Relaxed structures: PbZr3O7

In PbZr3O7, a fraction x of the Zr atoms was replaced by Hf. Every composition used one cell of 22 atoms with 6 of these sites, and the atoms and the lattice relaxed.

PbZr3O7 (P21/m), relaxed in PBEsol (VASP):
{"group": "P2_1/m", "cell": {"a": 7.035, "b": 3.988, "c": 11.605, "beta": 97.54}, "sites": [["O", "2e", 0.0515, 0.75, 0.8572], ["O", "2e", 0.1564, 0.75, 0.5597], ["O", "2e", 0.2434, 0.75, 0.1079], ["O", "2e", 0.251, 0.25, 0.3294], ["O", "2e", 0.3615, 0.25, 0.984], ["O", "2e", 0.4494, 0.75, 0.7867], ["O", "2e", 0.472, 0.25, 0.5689], ["Pb", "2e", 0.0185, 0.75, 0.3701], ["Zr", "2e", 0.2375, 0.25, 0.1571], ["Zr", "2e", 0.3131, 0.75, 0.9318], ["Zr", "2e", 0.4499, 0.75, 0.6062]]}

Pb2HfZr5O14 (Pm), relaxed in PBEsol (VASP):
{"group": "Pm", "cell": {"a": 7.024, "b": 3.983, "c": 11.586, "beta": 97.63}, "sites": [["Hf", "1b", 0.3163, 0.5, 0.9325], ["O", "1a", 0.2501, 0, 0.3285], ["O", "1a", 0.3603, 0, 0.9813], ["O", "1a", 0.4708, 0, 0.5694], ["O", "1a", 0.5501, 0, 0.2131], ["O", "1a", 0.7579, 0, 0.8926], ["O", "1a", 0.8432, 0, 0.4405], ["O", "1a", 0.9481, 0, 0.1425], ["O", "1b", 0.0542, 0.5, 0.8584], ["O", "1b", 0.1555, 0.5, 0.5597], ["O", "1b", 0.2454, 0.5, 0.106], ["O", "1b", 0.4491, 0.5, 0.7877], ["O", "1b", 0.5272, 0.5, 0.4316], ["O", "1b", 0.6353, 0.5, 0.0157], ["O", "1b", 0.7493, 0.5, 0.6709], ["Pb", "1a", 0.9829, 0, 0.6306], ["Pb", "1b", 0.0168, 0.5, 0.37], ["Zr", "1a", 0.2372, 0, 0.1561], ["Zr", "1a", 0.5491, 0, 0.3942], ["Zr", "1a", 0.686, 0, 0.0679], ["Zr", "1b", 0.4493, 0.5, 0.6074], ["Zr", "1b", 0.7658, 0.5, 0.8433]]}

Pb2Hf5ZrO14 (Pm), relaxed in PBEsol (VASP):
{"group": "Pm", "cell": {"a": 6.978, "b": 3.968, "c": 11.49, "beta": 97.52}, "sites": [["Hf", "1a", 0.2427, 0, 0.157], ["Hf", "1a", 0.5479, 0, 0.3956], ["Hf", "1b", 0.3127, 0.5, 0.9326], ["Hf", "1b", 0.4506, 0.5, 0.606], ["Hf", "1b", 0.7603, 0.5, 0.8424], ["O", "1a", 0.2518, 0, 0.3293], ["O", "1a", 0.3582, 0, 0.9828], ["O", "1a", 0.471, 0, 0.5696], ["O", "1a", 0.5528, 0, 0.2145], ["O", "1a", 0.7526, 0, 0.8886], ["O", "1a", 0.8411, 0, 0.4406], ["O", "1a", 0.9539, 0, 0.1396], ["O", "1b", 0.0485, 0.5, 0.8612], ["O", "1b", 0.1577, 0.5, 0.5597], ["O", "1b", 0.2504, 0.5, 0.1099], ["O", "1b", 0.4465, 0.5, 0.7863], ["O", "1b", 0.5272, 0.5, 0.4314], ["O", "1b", 0.6373, 0.5, 0.0143], ["O", "1b", 0.7476, 0.5, 0.6701], ["Pb", "1a", 0.9839, 0, 0.6317], ["Pb", "1b", 0.0158, 0.5, 0.3691], ["Zr", "1a", 0.6896, 0, 0.0678]]}

PbHf3O7 (P21/m), relaxed in PBEsol (VASP):
{"group": "P2_1/m", "cell": {"a": 6.967, "b": 3.964, "c": 11.47, "beta": 97.61}, "sites": [["Hf", "2e", 0.2393, 0.25, 0.1566], ["Hf", "2e", 0.3136, 0.75, 0.9329], ["Hf", "2e", 0.4516, 0.75, 0.6056], ["O", "2e", 0.049, 0.75, 0.8613], ["O", "2e", 0.1581, 0.75, 0.5595], ["O", "2e", 0.2489, 0.75, 0.1094], ["O", "2e", 0.2514, 0.25, 0.329], ["O", "2e", 0.3614, 0.25, 0.9831], ["O", "2e", 0.4472, 0.75, 0.7866], ["O", "2e", 0.4718, 0.25, 0.5692], ["Pb", "2e", 0.0145, 0.75, 0.3682]]}
